Relaxed surfaces of NdOs2 (P63/mmc)

Miller indices refer to the conventional cell with roughly a = 5.3 Å, c = 9.1 Å. A slab's termination, or an adsorbate's site, needn't be the most stable one. Unless it was free, the lattice is the bulk crystal's, which may come from another functional.

A (0001) slab with C added as an adsorbate (1 C, 8 Nd and 16 Os atoms), relaxed in RPBE with the first 15 atoms held:
25
Lattice="5.3924 0 0 0 9.34 0 0 0 24.7134" pbc="T T F"
Os 0 0.006 6.997
Nd 2.696 1.694 7.04
Nd 0 6.021 7.204
Os 0 1.764 8.697
Os 1.451 8.472 8.721
Os 3.941 8.472 8.721
Os 1.412 3.86 8.91
Os 3.981 3.86 8.91
Os 2.696 6.215 8.897
Nd 2.696 1.53 10.485
Nd 0 6.221 10.517
Os 0 0.002 10.902
Os 2.696 4.668 11.312
Nd 0 3.14 11.728
Nd 2.696 7.789 11.696
Os 1.352 0.827 13.243
Os 4.041 0.827 13.243
Os 0 7.744 13.335
Os 2.696 2.949 13.47
Os 1.241 5.51 13.507
Os 4.152 5.51 13.507
C 0 0.026 14.603
Nd 2.696 8.04 15.044
Nd 0 2.748 15.201
Os 2.696 4.614 15.232

A (0001) slab (8 Nd and 16 Os atoms), relaxed in RPBE with the first 15 atoms held:
24
Lattice="5.3924 0 0 0 9.34 0 0 0 24.7134" pbc="T T F"
Os 0 0.006 6.997
Nd 2.696 1.694 7.04
Nd 0 6.021 7.204
Os 0 1.764 8.697
Os 1.451 8.472 8.721
Os 3.941 8.472 8.721
Os 1.412 3.86 8.91
Os 3.981 3.86 8.91
Os 2.696 6.215 8.897
Nd 2.696 1.53 10.485
Nd 0 6.221 10.517
Os 0 0.002 10.902
Os 2.696 4.668 11.312
Nd 0 3.14 11.728
Nd 2.696 7.789 11.696
Os 1.287 0.808 13.301
Os 4.105 0.808 13.301
Os 0 7.798 13.321
Os 2.696 2.907 13.515
Os 1.246 5.541 13.494
Os 4.147 5.541 13.494
Nd 2.696 7.983 15.013
Nd 0 2.964 15.172
Os 2.696 4.658 15.217

A (0001) slab with H added as an adsorbate (1 H, 8 Nd and 16 Os atoms), relaxed in RPBE with the first 15 atoms held:
25
Lattice="5.3924 0 0 0 9.34 0 0 0 24.7134" pbc="T T F"
Os 0 0.006 6.997
Nd 2.696 1.694 7.04
Nd 0 6.021 7.204
Os 0 1.764 8.697
Os 1.451 8.472 8.721
Os 3.941 8.472 8.721
Os 1.412 3.86 8.91
Os 3.981 3.86 8.91
Os 2.696 6.215 8.897
Nd 2.696 1.53 10.485
Nd 0 6.221 10.517
Os 0 0.002 10.902
Os 2.696 4.668 11.312
Nd 0 3.14 11.728
Nd 2.696 7.789 11.696
Os 1.267 0.784 13.311
Os 4.126 0.784 13.311
Os 0 7.759 13.329
Os 2.696 2.866 13.492
Os 1.27 5.513 13.486
Os 4.123 5.513 13.486
Nd 2.696 7.91 15.013
Nd 0 3.022 15.242
Os 2.696 4.527 15.242
H 2.696 4.167 16.936
